Relaxed structures from a DFT study of interstitial H near the interface of Si3N4 on Si(001)

They can include metastable forms and reference structures, such as a clean host or a free molecule. Learned potentials proposed many of the starting structures, and made any amorphous part.

A periodic cell (H19N72Si163, net moment 1 μB), relaxed in r2SCAN:
254
Lattice="11.5491 0 0 0 11.5491 0 0.5542 0.4135 28.1478" pbc="T T T"
H 7.195 2.565 0.017
Si 6.565 8.963 0.033
N 6.867 3.536 0.052
N 11.414 4.874 0.127
N 6.562 10.653 0.105
H 0.663 2.117 0.331
N 4.176 0.259 0.539
N 4.082 4.07 0.545
H 0.317 5.697 0.507
Si 9.734 0.433 0.778
Si 9.904 4.518 0.991
Si 9.72 8.451 0.956
Si 2.548 0.089 1.176
Si 5.682 3.855 1.262
Si 2.869 7.917 1.386
Si 5.657 11.453 1.393
Si 2.607 4.017 1.508
Si 5.247 7.889 1.579
Si 9.932 2.357 2.238
Si 9.8 6.388 2.364
Si 9.654 10.202 2.469
Si 2.244 2.008 2.598
Si 5.981 1.951 2.594
Si 5.928 5.873 2.558
Si 2.25 6.021 2.629
Si 2.203 9.815 2.618
Si 5.751 9.742 2.94
Si 8.02 2.184 3.75
Si 0.205 2.211 3.778
Si 0.177 6.144 3.773
Si 7.922 6.101 3.8
Si 0.116 9.949 3.779
Si 4.098 2.002 4.026
Si 7.856 9.898 3.962
Si 4.096 5.936 4.053
Si 3.888 9.831 4.252
Si 7.944 4.117 5.13
Si 0.193 4.159 5.123
Si 0.18 0.292 5.198
Si 0.175 8.014 5.188
Si 7.911 0.309 5.251
Si 4.061 3.985 5.318
Si 7.888 7.945 5.264
Si 4.024 7.843 5.432
Si 4.019 0.218 5.507
Si 9.84 4.108 6.532
Si 9.83 0.237 6.617
Si 2.075 4.081 6.575
Si 6.035 4.075 6.578
Si 2.042 7.911 6.647
Si 9.826 7.931 6.594
Si 6.027 0.249 6.702
Si 2.024 0.252 6.699
Si 5.998 7.928 6.671
Si 9.827 2.202 7.936
Si 2.049 2.2 7.997
Si 5.999 2.199 8.004
Si 2.066 5.979 7.971
Si 5.986 5.98 7.975
Si 9.825 5.999 7.951
Si 2.077 9.826 8.002
Si 6.005 9.837 8.022
Si 9.82 9.834 7.984
Si 4.019 2.192 9.304
Si 7.927 2.194 9.339
Si 4.021 5.994 9.295
Si 7.901 5.988 9.329
Si 11.723 5.971 9.349
Si 4.033 9.816 9.324
Si 11.7 2.192 9.365
Si 7.908 9.804 9.381
Si 11.729 9.792 9.378
Si 4.025 0.224 10.609
Si 7.908 0.236 10.637
Si 11.725 0.218 10.647
Si 4.007 4.105 10.689
Si 7.893 4.107 10.733
Si 4.023 7.88 10.708
Si 11.726 4.099 10.755
Si 7.881 7.859 10.752
Si 11.735 7.852 10.758
Si 5.955 0.253 11.936
Si 2.114 0.233 11.97
Si 9.812 11.705 11.991
Si 2.121 4.106 12.106
Si 5.921 4.111 12.051
Si 9.808 4.099 12.105
Si 9.804 7.808 12.118
Si 2.127 7.854 12.13
Si 5.924 7.854 12.108
Si 9.814 2.087 13.282
Si 5.884 2.152 13.322
Si 2.078 9.876 13.335
Si 5.979 9.893 13.282
Si 2.151 2.127 13.362
Si 9.801 9.779 13.363
Si 5.884 5.934 13.566
Si 9.807 5.941 13.604
Si 2.146 5.952 13.609
Si 7.856 2.033 14.532
Si 11.734 2.034 14.602
Si 4.049 10.03 14.577
Si 7.864 9.747 14.678
Si 11.712 9.787 14.718
Si 4.028 2.204 14.798
Si 7.812 5.856 14.923
Si 11.767 5.934 14.992
Si 4.03 5.935 15.121
Si 7.85 11.725 15.919
Si 4.123 8.225 15.976
Si 11.642 11.729 16.023
Si 4.012 0.284 16.127
Si 7.865 3.75 16.078
Si 11.718 3.798 16.101
Si 7.767 7.873 16.147
Si 11.842 7.983 16.246
Si 3.995 3.809 16.578
H 9.61 9.787 17.135
Si 9.68 0.676 17.285
Si 9.794 3.152 17.276
Si 9.739 8.298 17.3
Si 2.359 8.67 17.397
Si 6.028 11.696 17.38
Si 1.992 11.778 17.4
Si 5.905 8.528 17.471
Si 6.169 3.216 17.637
Si 1.807 3.3 17.727
N 6.074 10.132 18.181
N 2.108 10.235 18.257
N 6.281 1.545 18.441
N 1.626 1.631 18.477
N 2.771 7.42 18.548
N 5.653 7.371 18.745
H 6.39 6.675 18.823
N 9.8 3.99 18.865
N 6.647 4.326 18.942
N 1.336 4.515 18.932
H 11.581 7.164 18.893
H 6.809 10.099 18.899
N 4.018 5.081 19.43
Si 4.179 6.814 19.408
N 11.125 9.868 19.435
Si 9.92 11.133 19.399
Si 1.351 7.313 19.536
Si 9.818 8.69 19.606
Si 8.222 4.049 19.663
Si 11.328 4.236 19.745
Si 1.237 10.127 19.785
Si 0.775 1.35 20.04
N 8.742 10.05 20.117
N 10.663 0.846 20.227
Si 6.414 1.665 20.199
Si 5.367 4.281 20.185
Si 2.469 4.872 20.256
H 10.041 1.629 20.401
N 7.821 2.597 20.6
N 0.493 2.909 20.638
N 1.627 8.712 20.551
N 5.1 2.68 20.682
N 1.741 6.309 20.811
H 4.008 10.226 20.835
N 1.582 11.514 20.792
N 9.29 7.728 20.97
H 6.114 8.634 21.01
N 8.383 5.024 21.08
N 4.156 7.14 21.186
N 10.946 5.051 21.255
N 5.984 0.529 21.477
Si 2.578 7.696 21.523
H 6.505 5.768 21.614
Si 8.335 9.173 21.583
N 5.773 5.07 21.672
Si 9.588 6.121 21.671
N 6.61 9.183 21.712
N 3.083 4.341 21.802
N 3.986 10.354 21.849
Si 11.241 3.471 22.026
Si 8.289 3.564 21.984
Si 4.879 1.763 22.131
Si 4.274 5.668 22.219
Si 2.65 11.429 22.202
N 3.168 1.531 22.346
Si 5.693 10.538 22.265
N 9.778 2.757 22.365
H 11.595 8.707 22.483
H 10.965 11.508 22.72
Si 2.495 3.064 22.817
N 11.302 7.918 23.048
N 2.412 8.004 23.115
N 0.81 3.02 23.19
N 8.937 9.478 23.219
N 9.272 6.376 23.405
N 7.98 3.768 23.698
N 2.074 10.75 23.749
N 10.851 11.45 23.732
N 8.211 0.898 23.811
N 5.452 2.012 23.779
Si 9.805 8.035 23.82
Si 9.094 2.369 23.878
N 4.204 5.888 23.93
Si 1.1 7.367 23.931
N 6.037 10.79 23.98
N 1.353 5.731 24.119
Si 9.199 11.027 24.139
H 4.433 7.874 24.261
Si 2.662 9.187 24.299
Si 6.584 0.85 24.408
N 3.083 3.47 24.354
Si 8.376 5.288 24.469
H 0.599 5.223 24.586
N 4.298 8.788 24.686
Si 0.75 11.438 24.678
Si 11.961 2.685 24.803
Si 2.815 5.127 24.759
N 7.028 6.259 24.885
Si 4.476 2.755 25.038
Si 5.484 5.587 25.026
N 10.256 2.447 25.059
N 1.402 8.378 25.32
Si 5.556 9.737 25.273
N 1.288 1.373 25.364
N 10.081 8.345 25.544
N 5.241 4.082 25.81
N 8.8 10.8 25.824
N 11.927 4.038 25.865
N 9.103 4.848 26
N 11.853 10.66 26.093
N 6.593 0.992 26.153
N 3.926 1.646 26.233
Si 10.293 3.678 26.223
Si 11.65 8.979 26.241
N 6.975 8.81 26.273
Si 8.811 9.191 26.338
Si 6.744 7.046 26.437
N 2.811 5.165 26.52
N 4.779 10.543 26.528
N 5.165 6.481 26.553
Si 2.295 1.503 26.75
Si 5.065 0.608 26.973
H 4.033 10.031 26.979
Si 8.02 11.924 27
Si 4.445 5.016 27.095
Si 1.413 4.415 27.182
H 10.248 3.244 27.619
N 1.839 2.843 27.74
Si 8.589 5.074 27.668
N 7.777 6.565 27.681
Si 12.009 11.007 27.779
N 9.068 1.301 27.867
N 2.083 11.737 27.905
N 11.6 9.21 28.004
H 8.356 7.304 28.07
H 2.985 8.351 28.109
N 8.841 8.993 28.053

A periodic cell (H19N72Si163, charge -1), relaxed in r2SCAN:
254
Lattice="11.5491 0 0 0 11.5491 0 0.5542 0.4135 28.1478" pbc="T T T"
Si 6.542 9.012 0.034
N 6.949 3.622 0.07
H 0.299 6.24 0.072
N 6.538 10.707 0.079
N 4.062 3.935 0.452
N 4.118 0.208 0.552
Si 9.617 0.49 0.554
Si 9.999 4.961 0.829
Si 9.685 8.665 0.996
Si 2.487 3.483 1.147
Si 5.678 3.833 1.216
Si 2.511 11.515 1.236
Si 2.822 7.723 1.336
Si 5.616 11.436 1.393
H 10.162 3.652 1.53
Si 5.218 7.849 1.534
Si 2.135 5.659 2.352
Si 9.816 6.593 2.423
Si 5.904 5.823 2.516
Si 5.98 1.913 2.567
Si 2.155 9.621 2.585
Si 9.657 10.376 2.595
Si 9.926 1.272 2.674
Si 2.268 1.794 2.694
Si 5.728 9.688 2.915
Si 0.194 6 3.719
Si 7.958 1.968 3.835
Si 7.916 6.008 3.752
Si 0.13 9.76 3.843
Si 0.252 2.013 3.874
Si 3.981 5.752 3.894
Si 7.818 9.809 3.969
Si 4.14 1.898 4.053
Si 3.85 9.707 4.209
Si 0.187 4.038 5.113
Si 7.975 4.004 5.085
Si 0.236 7.831 5.205
Si 7.884 7.832 5.244
Si 0.225 0.107 5.278
Si 7.828 0.153 5.344
Si 4.06 3.893 5.302
Si 3.969 7.675 5.328
Si 4.006 0.082 5.5
Si 6.049 3.975 6.544
Si 9.848 4.002 6.526
Si 9.818 0.115 6.626
Si 2.077 3.964 6.575
Si 5.955 7.79 6.605
Si 9.839 7.804 6.565
Si 2.069 7.767 6.67
Si 2.051 0.114 6.755
Si 5.968 0.104 6.766
Si 9.827 2.095 7.927
Si 9.829 5.895 7.942
Si 2.067 2.095 8.008
Si 5.984 2.105 7.995
Si 2.099 5.85 7.988
Si 5.99 5.872 7.954
Si 2.1 9.685 8.027
Si 5.962 9.673 8.026
Si 9.819 9.709 7.971
Si 4.026 2.108 9.323
Si 7.922 2.108 9.324
Si 0.183 5.879 9.339
Si 4.043 5.891 9.307
Si 7.903 5.903 9.317
Si 11.704 2.104 9.357
Si 4.03 9.697 9.366
Si 7.895 9.686 9.358
Si 11.728 9.691 9.372
Si 4.035 11.684 10.616
Si 7.901 11.689 10.609
Si 11.729 11.679 10.637
Si 4.023 4.02 10.71
Si 7.893 4.025 10.724
Si 4.025 7.775 10.738
Si 11.731 4.017 10.751
Si 7.88 7.769 10.755
Si 11.738 7.764 10.757
Si 5.966 0.183 11.937
Si 9.807 11.635 11.972
Si 2.116 11.716 11.969
Si 2.123 4.044 12.109
Si 5.935 4.044 12.064
Si 9.81 4.036 12.097
Si 9.806 7.741 12.115
Si 2.122 7.786 12.141
Si 5.931 7.785 12.123
Si 9.815 2.024 13.27
Si 5.896 2.087 13.325
Si 2.083 9.819 13.338
Si 5.989 9.831 13.288
Si 2.155 2.068 13.359
Si 9.803 9.722 13.357
Si 2.145 5.896 13.616
Si 5.891 5.874 13.577
Si 9.811 5.884 13.601
Si 7.866 1.987 14.535
Si 11.735 2 14.596
Si 4.056 9.997 14.579
Si 7.873 9.707 14.686
Si 11.715 9.756 14.717
Si 4.033 2.167 14.796
Si 7.82 5.819 14.93
Si 11.767 5.901 14.997
Si 4.031 5.902 15.126
Si 7.857 11.69 15.929
Si 4.125 8.201 15.984
Si 11.647 11.705 16.023
Si 4.016 0.26 16.133
Si 7.873 3.718 16.073
Si 11.72 3.77 16.097
Si 7.774 7.84 16.157
Si 11.845 7.96 16.251
Si 3.998 3.787 16.571
H 9.617 9.777 17.13
Si 9.688 0.669 17.281
Si 9.8 3.137 17.28
Si 9.744 8.289 17.304
Si 2.358 8.678 17.398
Si 6.033 11.685 17.388
Si 1.992 11.781 17.405
Si 5.912 8.519 17.473
Si 6.173 3.207 17.628
Si 1.809 3.301 17.73
N 6.076 10.121 18.192
N 2.11 10.243 18.269
N 6.289 1.542 18.447
N 1.621 1.636 18.487
N 2.769 7.441 18.56
H 6.373 6.647 18.801
N 5.664 7.376 18.762
N 9.806 3.995 18.865
N 6.65 4.337 18.924
N 1.339 4.526 18.936
H 11.581 7.182 18.908
H 6.819 10.087 18.901
N 4.016 5.111 19.428
Si 4.178 6.843 19.412
N 11.125 9.897 19.443
Si 9.923 11.163 19.395
Si 1.351 7.339 19.547
Si 9.816 8.721 19.601
Si 8.226 4.073 19.654
Si 11.33 4.253 19.749
Si 1.236 10.15 19.793
Si 0.771 1.372 20.05
N 8.736 10.086 20.102
N 10.656 0.874 20.238
Si 6.414 1.693 20.2
Si 5.37 4.308 20.164
Si 2.471 4.9 20.256
H 10.035 1.658 20.405
N 7.818 2.632 20.606
N 1.622 8.736 20.559
N 5.095 2.712 20.668
N 0.495 2.931 20.656
N 1.743 6.335 20.822
N 1.576 11.538 20.806
H 3.982 10.263 20.85
N 9.292 7.775 20.974
H 6.13 8.68 21.004
N 8.389 5.064 21.064
N 4.152 7.181 21.187
N 10.947 5.082 21.254
N 5.978 0.573 21.484
Si 2.573 7.73 21.538
N 5.784 5.105 21.643
H 6.52 5.797 21.581
Si 8.343 9.231 21.581
Si 9.59 6.167 21.663
N 6.615 9.229 21.713
N 3.093 4.378 21.802
N 3.976 10.405 21.862
Si 11.24 3.506 22.039
Si 8.287 3.609 21.98
Si 4.864 1.81 22.125
Si 4.29 5.706 22.197
Si 2.642 11.482 22.218
N 3.151 1.588 22.34
Si 5.689 10.581 22.263
N 9.773 2.803 22.377
H 11.599 8.795 22.495
Si 2.493 3.119 22.826
H 11.006 11.637 22.772
N 11.305 8.002 23.054
N 2.402 8.095 23.121
N 0.81 3.07 23.216
N 8.959 9.568 23.208
N 9.282 6.447 23.393
N 7.972 3.842 23.688
N 8.202 0.979 23.835
N 5.414 2.055 23.781
Si 9.807 8.114 23.818
N 2.089 10.858 23.797
N 10.879 11.571 23.782
Si 9.087 2.451 23.9
N 4.223 5.956 23.895
Si 1.096 7.449 23.941
N 6.036 10.839 23.967
N 1.354 5.806 24.087
Si 9.216 11.116 24.148
H 4.438 7.949 24.197
Si 2.66 9.267 24.321
Si 6.557 0.902 24.397
N 3.077 3.545 24.359
H 0.6 5.29 24.532
Si 8.375 5.365 24.451
Si 2.832 5.221 24.721
N 4.298 8.835 24.673
Si 0.788 11.578 24.748
Si 11.964 2.785 24.843
N 7.028 6.349 24.846
Si 5.497 5.655 25
N 10.258 2.561 25.069
Si 4.458 2.813 25.057
N 1.395 8.452 25.337
Si 5.545 9.798 25.263
N 1.271 1.52 25.526
N 10.076 8.433 25.546
N 5.261 4.146 25.769
N 8.783 10.875 25.817
N 11.931 4.12 25.911
N 9.099 4.94 25.973
N 6.508 1.025 26.132
N 11.872 10.74 26.107
N 3.891 1.77 26.314
Si 10.279 3.771 26.253
N 6.961 8.892 26.253
Si 11.644 9.068 26.257
Si 8.8 9.274 26.34
Si 6.75 7.131 26.403
N 2.847 5.353 26.45
N 5.195 6.53 26.548
N 4.697 10.6 26.478
Si 2.27 1.771 26.947
Si 7.942 0.448 26.952
Si 4.988 0.646 26.98
H 4.024 10.033 26.978
Si 1.43 4.657 27.133
Si 4.464 5.065 27.058
Si 8.613 5.205 27.646
N 7.783 6.677 27.64
N 8.972 1.49 27.696
H 10.235 3.409 27.665
Si 11.961 11.122 27.779
N 2.032 3.253 27.938
H 8.36 7.409 28.044
N 11.58 9.323 28.026
N 1.987 11.93 27.994
H 7.844 3.069 28.108
N 12.043 5.715 28.097
H 2.983 8.312 28.052
N 8.828 9.089 28.058

A periodic cell (H19N72Si163, charge -1), relaxed in r2SCAN:
254
Lattice="11.5491 0 0 0 11.5491 0 0.5542 0.4135 28.1478" pbc="T T T"
N 6.854 3.537 0.018
Si 6.561 8.971 0.035
N 11.378 5.054 0.107
N 6.58 10.66 0.122
N 4.043 4.004 0.456
N 4.243 0.321 0.584
Si 9.73 0.522 0.771
H 0.324 9.843 0.836
Si 9.73 8.217 0.871
Si 9.919 4.55 0.982
Si 2.484 3.562 1.155
Si 5.644 3.833 1.204
Si 2.651 0.09 1.27
Si 2.805 7.788 1.312
Si 5.71 11.452 1.42
Si 5.205 7.864 1.542
Si 9.96 2.388 2.228
Si 2.091 5.733 2.325
Si 9.71 10.104 2.318
Si 9.701 6.325 2.436
Si 5.871 5.833 2.513
Si 6.016 1.96 2.587
Si 2.189 9.715 2.555
Si 2.301 1.901 2.725
Si 5.75 9.699 2.925
Si 8.049 2.188 3.744
Si 0.156 6.063 3.702
Si 0.11 9.891 3.734
Si 0.208 2.167 3.787
Si 7.834 6.027 3.819
Si 3.941 5.802 3.876
Si 7.904 9.833 3.863
Si 4.173 1.974 4.075
Si 3.864 9.76 4.205
Si 0.185 4.123 5.115
Si 0.171 7.944 5.129
Si 0.169 0.225 5.174
Si 7.923 0.247 5.18
Si 7.913 4.078 5.16
Si 7.859 7.908 5.225
Si 4.052 3.968 5.31
Si 3.956 7.726 5.311
Si 4.017 0.141 5.486
Si 9.832 4.074 6.527
Si 9.813 7.874 6.543
Si 9.817 0.19 6.587
Si 2.063 4.042 6.567
Si 6.011 4.044 6.588
Si 2.024 7.86 6.603
Si 5.939 7.859 6.591
Si 2.017 0.21 6.674
Si 6.036 0.186 6.657
Si 9.813 2.158 7.913
Si 9.817 5.968 7.937
Si 9.808 9.78 7.944
Si 5.98 2.141 7.974
Si 2.041 2.157 7.98
Si 2.058 5.947 7.955
Si 5.974 5.955 7.963
Si 2.068 9.778 7.967
Si 5.974 9.769 7.969
Si 4.009 2.151 9.289
Si 7.91 2.158 9.314
Si 11.688 2.156 9.345
Si 11.716 5.945 9.336
Si 4.011 5.969 9.284
Si 7.892 5.963 9.315
Si 4.019 9.784 9.3
Si 7.886 9.75 9.336
Si 11.718 9.755 9.346
Si 4.013 0.189 10.596
Si 7.89 0.192 10.602
Si 11.715 0.183 10.624
Si 4.001 4.075 10.671
Si 7.88 4.075 10.713
Si 11.716 4.069 10.737
Si 7.874 7.832 10.742
Si 11.728 7.828 10.746
Si 4.014 7.856 10.697
Si 5.948 0.229 11.921
Si 2.101 0.209 11.957
Si 5.912 4.09 12.04
Si 9.797 11.678 11.965
Si 2.113 4.084 12.091
Si 9.798 4.077 12.089
Si 2.119 7.839 12.121
Si 5.916 7.836 12.099
Si 9.798 7.791 12.11
Si 5.879 2.132 13.312
Si 9.805 2.064 13.266
Si 2.071 9.862 13.331
Si 5.972 9.877 13.277
Si 2.144 2.108 13.351
Si 9.795 9.765 13.355
Si 2.14 5.934 13.599
Si 5.878 5.918 13.559
Si 9.803 5.921 13.594
Si 7.851 2.024 14.526
Si 11.727 2.027 14.593
Si 4.043 10.027 14.574
Si 7.859 9.742 14.674
Si 11.707 9.784 14.715
Si 4.022 2.194 14.792
Si 7.808 5.847 14.918
Si 11.764 5.925 14.989
Si 4.022 5.929 15.117
Si 7.847 11.722 15.92
Si 4.113 8.227 15.976
Si 11.642 11.73 16.023
Si 4.008 0.282 16.132
Si 7.866 3.742 16.078
Si 11.719 3.79 16.102
Si 7.768 7.869 16.142
Si 11.839 7.983 16.244
Si 3.993 3.801 16.578
H 9.615 9.792 17.117
Si 9.68 0.679 17.281
Si 9.796 3.152 17.284
Si 9.739 8.304 17.3
Si 2.353 8.686 17.405
Si 6.027 11.698 17.388
Si 1.986 11.788 17.414
Si 5.904 8.528 17.462
Si 6.172 3.211 17.645
Si 1.805 3.299 17.744
N 6.073 10.129 18.178
N 2.101 10.251 18.274
N 6.283 1.544 18.456
N 1.625 1.633 18.501
N 2.766 7.428 18.542
N 5.65 7.366 18.728
H 6.384 6.667 18.807
N 9.807 3.986 18.876
N 6.651 4.327 18.944
N 1.334 4.517 18.945
H 11.582 7.171 18.897
H 6.804 10.093 18.901
N 4.016 5.092 19.431
Si 4.176 6.825 19.401
N 11.12 9.892 19.449
Si 9.917 11.158 19.399
Si 1.352 7.325 19.539
Si 9.805 8.716 19.604
Si 8.227 4.055 19.674
Si 11.331 4.238 19.77
Si 1.234 10.151 19.812
Si 0.778 1.358 20.077
N 8.723 10.08 20.092
N 10.66 0.873 20.221
Si 6.414 1.677 20.221
Si 5.368 4.292 20.186
Si 2.471 4.885 20.267
H 10.043 1.651 20.424
N 1.631 8.725 20.542
N 7.823 2.611 20.619
N 5.098 2.695 20.693
N 0.51 2.921 20.672
N 1.75 6.328 20.815
H 3.961 10.283 20.915
N 1.576 11.525 20.85
N 9.268 7.759 20.96
N 8.396 5.039 21.081
H 6.09 8.652 21.06
N 4.16 7.172 21.171
N 10.953 5.06 21.274
N 5.979 0.551 21.502
Si 2.584 7.726 21.526
H 6.527 5.778 21.603
Si 8.327 9.229 21.579
N 5.78 5.097 21.659
Si 9.593 6.154 21.676
N 6.601 9.224 21.73
N 3.093 4.364 21.809
N 3.965 10.401 21.93
Si 8.306 3.584 21.999
Si 11.256 3.479 22.063
Si 4.881 1.79 22.156
Si 4.286 5.704 22.205
Si 5.685 10.571 22.31
Si 2.627 11.47 22.307
N 3.17 1.569 22.386
N 9.789 2.767 22.384
H 11.583 8.746 22.432
Si 2.505 3.104 22.848
N 11.286 7.952 22.987
H 11.154 11.386 22.989
N 2.405 8.085 23.104
N 0.825 3.007 23.232
N 8.964 9.568 23.182
N 9.273 6.424 23.394
N 8 3.813 23.707
N 5.462 2.052 23.8
Si 9.803 8.104 23.795
N 8.237 0.939 23.854
Si 9.109 2.414 23.913
N 4.21 5.964 23.899
Si 1.079 7.423 23.892
N 2.082 10.834 23.898
N 1.348 5.776 24.039
N 6.044 10.831 24.012
N 10.919 11.435 23.979
Si 9.225 11.063 24.203
H 4.426 7.932 24.296
Si 2.64 9.223 24.345
Si 6.6 0.887 24.442
N 3.088 3.541 24.377
H 0.593 5.254 24.473
Si 8.391 5.342 24.474
Si 2.813 5.222 24.731
N 4.279 8.84 24.726
Si 11.989 2.708 24.862
N 7.043 6.324 24.872
Si 4.502 2.838 25.05
Si 5.49 5.681 25.003
Si 0.799 11.444 24.991
N 10.28 2.512 25.08
N 1.366 8.401 25.288
Si 5.539 9.791 25.314
N 10.053 8.421 25.477
N 1.272 1.461 25.629
N 5.248 4.185 25.777
N 11.965 4.086 25.886
N 8.795 10.839 25.869
N 9.121 4.902 26.001
N 6.596 1.034 26.178
Si 10.32 3.745 26.245
N 3.972 1.805 26.307
N 6.954 8.863 26.276
Si 8.817 9.216 26.341
Si 6.759 7.101 26.432
Si 11.665 8.852 26.371
N 11.977 10.574 26.421
N 2.801 5.388 26.46
N 5.176 6.564 26.54
N 4.743 10.636 26.537
Si 2.374 1.851 26.949
Si 8.018 0.409 27.03
Si 5.064 0.69 27.005
H 4.007 10.122 27.003
Si 4.43 5.11 27.053
Si 1.393 4.647 27.161
H 10.268 3.28 27.626
Si 8.58 5.093 27.675
N 7.761 6.58 27.679
N 9.029 1.376 27.887
N 2.082 3.29 27.946
N 11.471 8.252 27.904
N 2.188 0.545 28.026
H 2.999 8.381 28.025
N 8.815 8.983 28.047
Si 0.635 11.323 27.989
H 7.764 2.986 28.135
H 11.872 6.507 28.119
H 8.346 7.318 28.063
